Relaxed structures: Pm-3m LaCd(100) on P4/nmm WO3(001)

2 cells of LaCd(100) on 1 of WO3(001), with [01-1] along [100]; the film is strained by −4.0% and −4.0% in the plane and +7.0% along its normal. The learned potential PET-MAD placed the film on the substrate, for up to three pairs of terminations. DFT then relaxed up to 6 Å on each side of the interface, with the rest of the substrate held and the rest of the film rigid, and the same atoms of each slab alone.

The interface (6 Cd, 6 La, 36 O and 12 W atoms), relaxed in r2SCAN+rVV10:
60
Lattice="5.3025 0 0 0 5.3025 0 0 0 48" pbc="T T F"
O 0 2.65 6.875
W 0.006 2.653 8.56
O 1.351 1.299 8.835
O 3.949 1.298 8.837
O 1.346 4.006 8.825
O 3.942 3.998 8.825
W 2.656 0.001 9.251
O 5.3 2.655 10.883
O 2.653 5.3 10.969
W 0 2.651 12.637
O 1.326 1.326 12.894
O 3.977 1.326 12.894
O 1.326 3.977 12.894
O 3.977 3.977 12.894
W 2.651 0 13.151
O 0 2.651 14.805
O 2.651 0 14.904
W 0 2.651 16.558
O 1.326 1.326 16.814
O 3.977 1.326 16.814
O 1.326 3.977 16.814
O 3.977 3.977 16.814
W 2.651 0 17.071
O 0 2.651 18.725
O 2.651 0 18.824
W 0 2.651 20.478
O 1.326 1.326 20.735
O 3.977 1.326 20.735
O 1.326 3.977 20.735
O 3.977 3.977 20.735
W 2.651 0 20.991
O 0 2.651 22.645
O 2.651 0 22.744
W 0 2.651 24.398
W 2.651 0 24.741
O 1.326 1.326 24.655
O 3.977 1.326 24.655
O 1.326 3.977 24.655
O 3.977 3.977 24.655
O 0.006 2.657 26.593
O 2.652 5.301 26.728
W 5.3 2.645 28.308
W 2.649 5.297 28.561
O 4.021 1.335 28.864
O 1.307 1.365 28.877
O 3.99 3.925 28.878
O 1.277 3.953 28.894
O 2.659 0.005 30.64
La 2.641 2.639 30.703
La 5.293 5.288 30.699
Cd 0.002 2.652 32.799
Cd 2.645 5.295 33.095
La 0.004 0.003 35.013
La 2.654 2.655 35.014
Cd 2.655 0.004 37.16
Cd 0.003 2.655 37.16
La 2.651 2.644 39.235
La 5.302 5.296 39.235
Cd 0.001 2.646 41.201
Cd 2.652 5.297 41.201

The strained slab of Pm-3m LaCd(100) alone (6 Cd and 6 La atoms), relaxed in r2SCAN+rVV10:
12
Lattice="5.3025 0 0 0 5.3025 0 0 0 24" pbc="T T F"
La 2.66 2.627 6.91
La 0.009 5.278 6.91
Cd 0.009 2.633 8.839
Cd 2.66 5.284 8.839
La 2.657 2.632 10.983
La 0.006 5.283 10.983
Cd 0.007 2.636 13.05
Cd 2.659 5.288 13.05
La 2.655 2.626 15.124
La 0.003 5.277 15.124
Cd 0.005 2.627 17.09
Cd 2.656 5.279 17.09
